Relaxed structures: Fd-3m C(100) on R-3c AlF3(01-12)

4 cells of C(100) on 1 of AlF3(01-12), with [01-1] along [2-1-10]; the film is strained by −0.7% and −4.7% in the plane and +0.6% along its normal. The learned potential PET-MAD placed the film on the substrate, for up to three pairs of terminations. DFT then relaxed up to 6 Å on each side of the interface, with the rest of the substrate held and the rest of the film rigid, and the same atoms of each slab alone.

The interface (Al12C64F36H8), relaxed in r2SCAN+rVV10:
120
Lattice="4.7951 0 0 0 4.9969 0 0 0 50.4" pbc="T T F"
F 4.311 1.122 6.821
F 1.106 4.502 8.147
F 1.519 2.048 8.202
Al 0.034 0.986 8.403
Al 2.393 3.463 8.752
F 3.85 2.482 8.914
F 3.426 4.879 8.865
F 0.468 0.884 10.256
F 1.852 3.39 10.396
F 3.352 1.811 11.697
F 3.835 4.304 11.694
Al 0.007 0.793 12.017
Al 2.402 3.288 12.096
F 0.957 2.273 12.413
F 1.441 4.771 12.413
F 4.311 0.692 13.793
F 2.882 3.191 13.793
F 1.441 1.61 15.172
F 0.957 4.108 15.172
Al 0 0.593 15.521
Al 2.398 3.092 15.521
F 3.839 2.075 15.87
F 3.354 4.573 15.87
F 0.484 0.494 17.25
F 1.913 2.993 17.25
F 3.354 1.412 18.629
F 3.839 3.911 18.629
Al 0 0.395 18.978
Al 2.398 2.894 18.978
F 0.957 1.877 19.327
F 1.441 4.376 19.327
F 4.311 0.297 20.707
F 2.882 2.795 20.707
F 1.48 1.22 22.073
F 0.988 3.707 22.091
Al 0.035 0.202 22.404
Al 2.43 2.696 22.466
F 3.879 1.68 22.789
F 3.397 4.181 22.799
F 0.581 0.111 24.11
F 1.978 2.581 24.215
F 3.418 0.999 25.578
F 3.856 3.589 25.573
Al 0.078 0.017 25.778
Al 2.445 2.501 26.012
F 0.975 1.44 26.29
F 1.396 3.974 26.296
F 2.988 2.426 27.599
C 0.141 0.589 29.346
C 0.141 4.2 29.344
C 2.541 0.585 29.355
C 2.542 4.213 29.36
C 1.341 1.062 30.047
C 1.343 3.732 30.046
C 3.74 1.06 30.051
C 3.739 3.733 30.05
C 1.341 2.397 30.851
C 3.74 2.397 30.852
C 1.338 4.895 31.111
C 3.744 4.895 31.111
C 0.145 2.395 31.806
C 2.543 2.398 31.804
C 0.143 4.892 31.957
C 2.541 4.894 31.951
C 0.145 1.161 32.777
C 2.542 1.162 32.775
C 0.145 3.628 32.779
C 2.542 3.63 32.777
C 1.345 1.147 33.675
C 3.742 1.147 33.675
C 1.345 3.646 33.675
C 3.742 3.646 33.675
C 1.345 2.397 34.568
C 3.743 2.397 34.568
C 1.345 4.895 34.568
C 3.743 4.895 34.568
C 0.146 2.397 35.465
C 2.543 2.397 35.465
C 0.146 4.895 35.465
C 2.543 4.895 35.465
C 0.146 1.147 36.358
C 2.544 1.147 36.358
C 0.146 3.646 36.358
C 2.544 3.646 36.358
C 1.345 1.147 37.255
C 3.742 1.147 37.255
C 1.345 3.646 37.255
C 3.742 3.646 37.255
C 1.345 2.397 38.148
C 3.743 2.397 38.148
C 1.345 4.895 38.148
C 3.743 4.895 38.148
C 0.146 2.396 39.042
C 2.543 2.396 39.042
C 0.146 4.894 39.042
C 2.543 4.894 39.042
C 0.146 1.146 39.932
C 2.544 1.146 39.932
C 0.146 3.645 39.932
C 2.544 3.645 39.932
C 1.346 1.144 40.825
C 3.743 1.144 40.825
C 1.346 3.642 40.825
C 3.743 3.642 40.825
C 1.347 2.391 41.724
C 3.744 2.391 41.724
C 1.347 4.889 41.724
C 3.744 4.889 41.724
C 0.148 0.048 42.572
C 2.546 0.048 42.572
C 0.148 2.547 42.572
C 2.546 2.547 42.572
H 0.14 1.049 42.836
H 2.538 1.049 42.836
H 0.14 3.547 42.836
H 2.538 3.547 42.836
H 0.156 2.141 43.584
H 2.553 2.141 43.584
H 0.156 4.64 43.584
H 2.553 4.64 43.584
